Relaxed structures: F-43m BeTe(110) on C2 BaTi2O5(10-1)

3 cells of BeTe(110) on 1 of BaTi2O5(10-1), with [1-10] along [010]; the film is strained by +2.6% and −1.9% in the plane and −0.4% along its normal. The learned potential PET-MAD placed the film on the substrate, for up to three pairs of terminations. DFT then relaxed up to 6 Å on each side of the interface, with the rest of the substrate held and the rest of the film rigid, and the same atoms of each slab alone.

The interface (15 Ba, 30 Be, 75 O, 30 Te and 30 Ti atoms), relaxed in r2SCAN+rVV10:
180
Lattice="3.9172 0 0 0 17.3775 0 0 0 56" pbc="T T F"
O 0.073 0.146 6.909
O 2.093 15.557 7.728
O 1.999 10.411 7.83
Ti 3.818 15.978 8.085
Ti 0.028 1.39 8.155
O 1.991 1.862 8.186
O 1.991 7.493 8.382
Ba 1.997 12.821 8.392
Ti 1.998 9.161 8.994
O 0.033 3.143 9.335
O 3.871 0.004 9.357
O 0.096 14.669 9.465
Ba 0.021 6.356 9.552
O 0.037 9.169 9.623
Ti 1.982 3.021 9.834
O 0.049 11.978 9.848
O 2.007 4.58 10.87
O 1.998 10.141 10.992
Ti 0.074 10.519 10.969
Ba 1.938 16.492 11
O 1.97 1.849 11.081
O 2.047 13.602 11.111
Ti 3.847 13.428 11.16
O 1.989 7.333 11.264
O 0.035 11.919 12.386
O 0.065 5.65 12.475
Ti 1.854 5.734 12.462
Ti 2.014 8.616 12.548
O 0.014 0.026 12.565
O 0.042 9.119 12.556
O 0.069 14.714 12.641
Ba 3.914 2.747 12.744
O 1.989 7.284 13.753
Ti 0.032 16.192 13.786
O 1.993 10.225 13.915
O 2.002 4.535 14.033
Ba 1.969 13.223 14.033
O 1.993 16.222 14.15
O 1.989 1.785 14.313
Ti 0.032 10.255 14.279
Ba 0.003 6.37 15.364
O 0.051 11.76 15.401
Ti 2.005 0.435 15.508
O 0.022 9.047 15.517
O 0.038 17.337 15.494
Ti 1.871 3.337 15.554
O 0.059 3.386 15.589
O 0.028 14.571 15.639
O 1.987 1.675 16.879
O 2.018 12.861 16.93
O 1.981 7.199 17.002
Ti 3.829 12.91 16.964
Ti 0.046 15.811 17.01
O 1.997 16.287 17.024
O 2.009 4.486 17.117
Ba 1.961 9.876 17.154
Ti 1.99 5.991 18.239
O 0.03 14.461 18.206
O 0.035 0.025 18.368
Ba 0.01 3.023 18.486
O 0.044 11.712 18.486
O 0.035 6.021 18.603
Ti 1.99 0.055 18.732
O 0.03 8.962 18.766
Ba 1.961 13.547 19.817
O 2.009 1.56 19.854
O 1.997 7.136 19.947
Ti 0.046 7.613 19.961
Ti 3.829 10.514 20.007
O 2.018 10.563 20.042
O 1.981 16.224 19.97
O 1.987 4.371 20.092
O 0.028 8.853 21.332
O 0.059 2.66 21.382
Ti 1.871 2.709 21.417
Ti 2.005 5.611 21.463
O 0.038 6.087 21.477
O 0.022 14.377 21.454
O 0.051 11.664 21.57
Ba 0.003 17.053 21.607
O 1.989 4.261 22.658
Ti 0.032 13.168 22.692
O 1.993 7.202 22.821
O 2.002 1.512 22.938
Ba 1.969 10.2 22.938
O 1.993 13.199 23.056
Ti 0.032 7.232 23.185
O 1.989 16.139 23.218
Ba 0.01 3.311 24.211
O 0.05 8.723 24.33
O 0.018 6.02 24.404
O 0.041 14.293 24.422
Ti 2.008 14.801 24.42
Ti 1.872 0.312 24.499
O 0.074 0.391 24.512
O 0.018 11.504 24.602
O 1.997 16.083 25.709
O 1.989 4.182 25.809
Ti 3.813 9.95 25.839
O 2.018 9.815 25.889
Ba 1.943 6.86 26.021
Ti 0.062 12.84 25.99
O 2.001 13.279 26.003
O 2.026 1.445 26.116
Ti 2.01 3.055 27.093
O 0.041 11.431 27.148
O 0.041 14.224 27.371
Ba 0.031 17.16 27.395
O 0.068 2.961 27.545
O 0.011 8.699 27.472
O 3.901 5.969 27.624
Ti 2.001 14.278 27.907
O 1.997 15.906 28.445
O 2.028 4.207 28.705
Ba 1.98 10.576 28.73
Ti 0.067 4.583 28.816
Ti 3.808 7.489 28.88
O 1.978 7.37 29.19
O 2.004 13.121 29.308
O 0.26 5.883 30.138
Be 1.46 6.769 30.643
Be 2.008 13.715 30.753
Te 0.05 15.039 31.141
Te 0.04 2.792 31.152
Te 0.109 9.023 31.152
Be 2 1.66 31.727
Te 2.008 5.897 32.958
Te 2.029 11.868 32.959
Be 0.055 4.455 33.112
Be 0.073 10.45 33.175
Be 0.05 16.015 33.253
Te 2.007 0.06 33.364
Be 2.008 7.386 35.03
Te 0.044 3.073 35.124
Te 0.053 8.856 35.06
Be 2.022 13.147 35.062
Be 2.005 1.636 35.192
Te 0.06 14.579 35.175
Te 2.013 0.154 37.091
Be 0.054 4.487 37.092
Te 2.013 5.946 37.091
Be 0.054 10.28 37.092
Te 2.013 11.739 37.091
Be 0.054 16.072 37.092
Be 2.012 1.591 39.079
Te 0.054 3.05 39.078
Be 2.012 7.384 39.079
Te 0.054 8.843 39.078
Be 2.012 13.176 39.079
Te 0.054 14.635 39.078
Te 2.013 0.154 41.065
Be 0.054 4.487 41.066
Te 2.013 5.946 41.065
Be 0.054 10.28 41.066
Te 2.013 11.739 41.065
Be 0.054 16.072 41.066
Be 2.012 1.591 43.054
Te 0.054 3.05 43.053
Be 2.012 7.384 43.054
Te 0.054 8.843 43.053
Be 2.012 13.176 43.054
Te 0.054 14.635 43.053
Te 2.015 0.164 45.034
Be 0.055 4.499 45.017
Te 2.015 5.957 45.034
Be 0.055 10.291 45.017
Te 2.015 11.749 45.034
Be 0.055 16.084 45.017
Te 0.056 3.043 46.997
Te 0.056 8.836 46.997
Te 0.056 14.628 46.997
Be 2.014 1.584 47.067
Be 2.014 7.377 47.067
Be 2.014 13.169 47.067
Be 0.055 4.906 48.481
Be 0.055 10.698 48.481
Be 0.055 16.491 48.481
Te 2.015 0.255 49.121
Te 2.015 6.047 49.121
Te 2.015 11.839 49.121

The strained slab of F-43m BeTe(110) alone (30 Be and 30 Te atoms), relaxed in r2SCAN+rVV10:
60
Lattice="3.9172 0 0 0 17.3775 0 0 0 32" pbc="T T F"
Te 0.062 3.152 6.949
Te 0.06 8.946 6.95
Te 0.059 14.738 6.95
Be 2.019 2.008 7.592
Be 2.018 7.804 7.593
Be 2.016 13.594 7.593
Be 0.06 4.483 9.005
Be 0.059 10.276 9.006
Be 0.059 16.068 9.006
Te 2.018 0.149 9.077
Te 2.018 5.943 9.077
Te 2.018 11.735 9.077
Te 0.061 3.06 11.037
Te 0.06 8.853 11.036
Te 0.058 14.646 11.038
Be 2.018 1.602 11.057
Be 2.017 7.395 11.056
Be 2.017 13.188 11.057
Te 2.017 0.154 13.02
Be 0.058 4.488 13.021
Te 2.017 5.947 13.02
Be 0.058 10.28 13.021
Te 2.017 11.739 13.02
Be 0.058 16.073 13.021
Be 2.016 1.592 15.008
Te 0.058 3.051 15.007
Be 2.016 7.384 15.008
Te 0.058 8.843 15.007
Be 2.016 13.177 15.008
Te 0.058 14.636 15.007
Te 2.017 0.154 16.995
Be 0.058 4.488 16.996
Te 2.017 5.947 16.995
Be 0.058 10.28 16.996
Te 2.017 11.739 16.995
Be 0.058 16.073 16.996
Be 2.016 1.592 18.983
Te 0.058 3.051 18.982
Be 2.016 7.384 18.983
Te 0.058 8.843 18.982
Be 2.016 13.177 18.983
Te 0.058 14.636 18.982
Be 0.059 4.499 20.946
Be 0.059 10.292 20.946
Be 0.059 16.084 20.946
Te 2.018 0.165 20.963
Te 2.018 5.957 20.963
Te 2.018 11.75 20.963
Te 0.059 3.044 22.926
Te 0.059 8.836 22.926
Te 0.059 14.629 22.926
Be 2.018 1.585 22.996
Be 2.018 7.377 22.996
Be 2.018 13.17 22.996
Be 0.059 4.906 24.41
Be 0.059 10.699 24.41
Be 0.059 16.491 24.41
Te 2.019 0.255 25.051
Te 2.019 6.048 25.051
Te 2.019 11.84 25.051

The interface (15 Ba, 30 Be, 75 O, 30 Te and 30 Ti atoms), relaxed in r2SCAN+rVV10:
180
Lattice="3.9172 0 0 0 17.3775 0 0 0 56" pbc="T T F"
O 0.098 6.058 6.864
O 0.053 0.104 7.137
Ti 1.947 6.056 7.303
O 2.076 15.549 7.997
O 1.993 10.419 8.162
Ti 3.826 16.033 8.28
Ti 0.029 1.427 8.398
O 1.986 1.82 8.38
O 1.995 7.51 8.438
O 1.99 4.814 8.509
Ba 1.979 12.902 8.702
Ti 1.995 9.185 9.298
O 3.883 0.011 9.575
O 0.028 3.038 9.6
O 0.077 14.66 9.773
O 0.035 9.151 9.854
Ti 1.986 3.111 9.967
Ba 0.007 6.177 9.985
O 0.035 11.989 10.104
O 1.975 1.896 11.225
O 2.011 4.546 11.249
O 1.995 10.161 11.206
Ba 1.947 16.588 11.211
Ti 0.054 10.58 11.267
Ti 3.84 13.51 11.376
O 2.032 13.584 11.376
O 1.985 7.373 11.484
O 0.059 5.683 12.715
Ti 1.871 5.732 12.75
O 0.028 11.876 12.665
O 0.022 0.022 12.787
Ti 2.005 8.634 12.796
O 0.038 9.11 12.809
Ba 0.003 2.699 12.94
O 0.051 14.687 12.902
O 1.989 7.284 13.991
Ti 0.032 16.192 14.025
O 1.993 10.225 14.153
O 2.002 4.535 14.271
Ba 1.969 13.223 14.271
O 1.993 16.222 14.389
Ti 0.032 10.255 14.518
O 1.989 1.785 14.551
Ba 0.003 6.37 15.603
O 0.051 11.76 15.64
Ti 2.005 0.435 15.746
O 0.038 17.337 15.733
Ti 1.871 3.337 15.793
O 0.059 3.386 15.827
O 0.022 9.047 15.755
O 0.028 14.571 15.878
O 1.987 1.675 17.117
O 1.981 7.199 17.24
O 2.018 12.861 17.168
Ti 3.829 12.91 17.203
Ti 0.046 15.811 17.249
O 1.997 16.287 17.262
O 2.009 4.486 17.355
Ba 1.961 9.876 17.392
O 0.03 14.461 18.444
Ti 1.99 5.991 18.477
O 0.035 0.025 18.606
Ba 0.01 3.023 18.724
O 0.044 11.712 18.724
O 0.035 6.021 18.842
Ti 1.99 0.055 18.971
O 0.03 8.962 19.004
O 2.009 1.56 20.093
Ba 1.961 13.547 20.056
O 1.997 7.136 20.186
Ti 0.046 7.613 20.199
Ti 3.829 10.514 20.245
O 1.981 16.224 20.208
O 1.987 4.371 20.331
O 2.018 10.563 20.28
O 0.059 2.66 21.621
O 0.028 8.853 21.57
Ti 1.871 2.709 21.655
Ti 2.005 5.611 21.701
O 0.038 6.087 21.715
O 0.022 14.377 21.693
O 0.051 11.664 21.808
Ba 0.003 17.053 21.845
O 1.989 4.261 22.897
Ti 0.032 13.168 22.93
O 1.993 7.202 23.059
O 2.002 1.512 23.177
Ba 1.969 10.2 23.177
O 1.993 13.199 23.294
Ti 0.032 7.232 23.423
O 1.989 16.139 23.457
O 0.037 8.769 24.416
Ba 0.006 3.375 24.466
O 0.035 14.348 24.637
Ti 1.871 0.25 24.686
O 0.027 6.054 24.711
O 0.031 11.637 24.703
Ti 2.005 14.736 24.66
O 0.074 0.422 24.778
O 1.998 9.853 25.945
Ti 3.884 9.826 26.018
O 1.989 16.061 25.957
Ti 0.039 12.762 26.149
O 1.993 13.271 26.178
O 1.981 4.019 26.281
Ba 1.977 6.855 26.419
O 2.004 1.327 26.489
O 0.028 11.367 27.294
O 0.03 8.659 27.393
Ti 1.988 2.81 27.478
O 0.032 14.234 27.572
Ba 0.022 16.946 27.567
O 0.023 5.641 27.904
O 0.03 2.838 27.994
Ti 1.99 14.108 28.123
Ba 1.969 10.265 28.651
Ti 0.028 4.452 29.061
O 1.987 12.792 29.139
O 1.988 15.727 29.098
O 1.987 4.014 29.462
Be 1.987 16.345 30.481
Te 0.028 0.362 30.95
Be 1.987 4.49 31.011
Te 0.029 6.121 31.203
Te 0.024 11.58 31.337
Be 1.982 10.563 32.122
Be 0.028 1.524 33.049
Te 1.987 3.015 33.032
Te 1.987 14.662 32.962
Be 0.028 13.273 33.178
Be 0.028 7.232 33.374
Te 1.986 8.616 33.36
Be 1.987 15.989 35.039
Te 0.028 0.101 35.088
Be 1.986 4.327 35.104
Te 0.028 5.766 35.226
Be 1.987 10.262 35.241
Te 0.028 11.707 35.153
Be 0.028 1.504 37.131
Te 1.987 2.963 37.13
Be 0.028 7.296 37.131
Te 1.987 8.755 37.13
Be 0.028 13.089 37.131
Te 1.987 14.548 37.13
Te 0.028 0.067 39.117
Be 1.986 4.4 39.118
Te 0.028 5.859 39.117
Be 1.986 10.192 39.118
Te 0.028 11.651 39.117
Be 1.986 15.985 39.118
Be 0.028 1.504 41.106
Te 1.987 2.963 41.105
Be 0.028 7.296 41.106
Te 1.987 8.755 41.105
Be 0.028 13.089 41.106
Te 1.987 14.548 41.105
Te 0.028 0.067 43.092
Be 1.986 4.4 43.093
Te 0.028 5.859 43.092
Be 1.986 10.192 43.093
Te 0.028 11.651 43.092
Be 1.986 15.985 43.093
Be 0.029 1.515 45.056
Te 1.988 2.973 45.073
Be 0.029 7.308 45.056
Te 1.988 8.765 45.073
Be 0.029 13.1 45.056
Te 1.988 14.558 45.073
Te 0.029 0.06 47.036
Te 0.029 5.852 47.036
Te 0.029 11.645 47.036
Be 1.988 4.393 47.106
Be 1.988 10.186 47.106
Be 1.988 15.978 47.106
Be 0.029 1.922 48.521
Be 0.029 7.714 48.521
Be 0.029 13.507 48.521
Te 1.989 3.063 49.161
Te 1.989 8.856 49.161
Te 1.989 14.648 49.161

The interface (15 Ba, 30 Be, 75 O, 30 Te and 30 Ti atoms), relaxed in r2SCAN+rVV10:
180
Lattice="3.9172 0 0 0 17.3775 0 0 0 56" pbc="T T F"
O 0.038 12.363 7.041
O 0.03 3.427 7.077
Ti 1.995 12.001 7.29
O 0.03 0.455 7.571
Ba 0.008 5.756 7.726
O 1.989 10.566 8.123
Ti 0.034 2.125 8.206
O 1.995 13.441 8.482
Ba 1.982 16.753 8.744
O 1.991 2.061 8.814
O 1.995 7.57 8.983
Ti 0.035 13.365 9.005
O 1.985 4.86 9.098
Ba 0.012 9.345 9.932
O 0.053 14.831 10.003
O 0.035 2.97 10.232
O 0.027 12.117 10.158
Ti 2.007 3.447 10.26
O 0.045 6.39 10.441
Ti 1.905 6.406 10.372
O 0.028 0.16 10.482
Ti 0.055 1.494 11.741
O 1.99 4.621 11.692
O 1.984 10.168 11.675
O 2.028 15.816 11.656
Ti 3.81 16.001 11.708
O 1.996 1.895 11.771
O 2 7.479 11.979
Ba 1.963 12.906 11.977
O 0.03 0.107 12.951
Ti 1.99 9.014 12.985
O 0.035 3.047 13.114
Ba 0.01 6.046 13.231
O 0.044 14.735 13.231
O 0.035 9.044 13.349
Ti 1.99 3.078 13.478
O 0.03 11.985 13.511
O 2.009 4.583 14.6
Ba 1.961 16.57 14.563
O 1.981 1.869 14.715
O 1.997 10.159 14.693
Ti 0.046 10.636 14.707
O 1.987 7.394 14.838
Ti 3.829 13.537 14.753
O 2.018 13.586 14.787
O 0.059 5.683 16.128
O 0.028 11.876 16.078
O 0.022 0.022 16.2
Ti 1.871 5.732 16.163
Ti 2.005 8.634 16.209
O 0.038 9.11 16.223
O 0.051 14.687 16.315
Ba 0.003 2.699 16.352
O 1.989 7.284 17.404
Ti 0.032 16.192 17.438
O 1.993 10.225 17.567
O 2.002 4.535 17.684
Ba 1.969 13.223 17.684
O 1.993 16.222 17.802
Ti 0.032 10.255 17.931
O 1.989 1.785 17.964
Ba 0.003 6.37 19.016
O 0.051 11.76 19.053
O 0.038 17.337 19.146
Ti 2.005 0.435 19.16
Ti 1.871 3.337 19.206
O 0.059 3.386 19.24
O 0.022 9.047 19.168
O 0.028 14.571 19.291
O 1.987 1.675 20.53
O 2.018 12.861 20.581
Ti 3.829 12.91 20.616
O 1.981 7.199 20.653
Ti 0.046 15.811 20.662
O 1.997 16.287 20.675
O 2.009 4.486 20.768
Ba 1.961 9.876 20.805
Ti 1.99 5.991 21.89
O 0.03 14.461 21.857
O 0.035 0.025 22.019
Ba 0.01 3.023 22.137
O 0.044 11.712 22.137
O 0.035 6.021 22.255
Ti 1.99 0.055 22.384
O 0.03 8.962 22.417
O 2.009 1.56 23.506
Ba 1.961 13.547 23.469
O 1.997 7.136 23.599
Ti 0.046 7.613 23.612
O 1.981 16.224 23.621
O 2.017 10.548 23.675
Ti 3.829 10.514 23.659
O 1.988 4.359 23.802
O 0.025 8.877 24.938
O 0.072 2.652 25.049
Ti 1.872 2.755 25.037
Ti 2.007 5.659 25.184
O 0.035 6.102 25.195
O 0.047 11.698 25.173
O 0.018 14.331 25.192
Ba 0 17.013 25.218
O 1.992 4.256 26.343
Ba 1.961 10.061 26.395
O 1.989 7.149 26.526
Ti 0.034 13.137 26.457
O 2.025 1.591 26.663
O 1.983 13.201 26.886
O 1.984 16.107 26.881
Ti 0.032 7.102 27.049
Ba 0.01 3.296 27.83
O 3.916 11.384 27.883
Ti 1.831 0.209 28.008
O 0.073 0.374 27.965
O 0.009 8.766 27.998
O 0.012 14.429 28.03
O 0.036 5.825 28.126
Ti 2.087 14.748 28.114
Ti 3.906 10.213 29.137
O 1.976 16.131 29.425
O 1.932 10.242 29.664
Be 1.921 16.879 30.791
Te 3.848 1.171 30.884
Be 1.911 11.16 30.95
Te 3.845 12.688 30.935
Te 3.818 7.1 31.027
Be 1.858 5.933 31.601
Be 3.827 2.501 32.926
Te 1.883 15.534 32.895
Te 1.868 3.982 32.969
Be 3.842 14.057 32.972
Be 3.824 8.389 33.096
Te 1.868 9.82 33.059
Te 3.83 1.087 34.937
Be 1.873 16.984 34.912
Be 1.867 5.43 34.996
Te 3.825 6.875 35.01
Be 1.869 11.251 35
Te 3.829 12.693 34.991
Be 3.821 2.529 36.956
Te 1.862 3.987 36.955
Be 3.821 8.321 36.956
Te 1.862 9.78 36.955
Be 3.821 14.114 36.956
Te 1.862 15.572 36.955
Te 3.821 1.091 38.942
Be 1.862 5.425 38.943
Te 3.821 6.884 38.942
Be 1.862 11.217 38.943
Te 3.821 12.676 38.942
Be 1.862 17.01 38.943
Be 3.821 2.529 40.93
Te 1.862 3.987 40.929
Be 3.821 8.321 40.93
Te 1.862 9.78 40.929
Be 3.821 14.114 40.93
Te 1.862 15.572 40.929
Te 3.821 1.091 42.916
Be 1.862 5.425 42.917
Te 3.821 6.884 42.916
Be 1.862 11.217 42.917
Te 3.821 12.676 42.916
Be 1.862 17.01 42.917
Be 3.822 2.54 44.88
Te 1.864 3.998 44.898
Be 3.822 8.332 44.88
Te 1.864 9.79 44.898
Be 3.822 14.125 44.88
Te 1.864 15.583 44.898
Te 3.822 1.084 46.861
Be 1.863 5.418 46.93
Te 3.822 6.877 46.861
Be 1.863 11.21 46.93
Te 3.822 12.669 46.861
Be 1.863 17.003 46.93
Be 3.822 2.947 48.345
Be 3.822 8.739 48.345
Be 3.822 14.532 48.345
Te 1.864 4.088 48.985
Te 1.864 9.88 48.985
Te 1.864 15.673 48.985
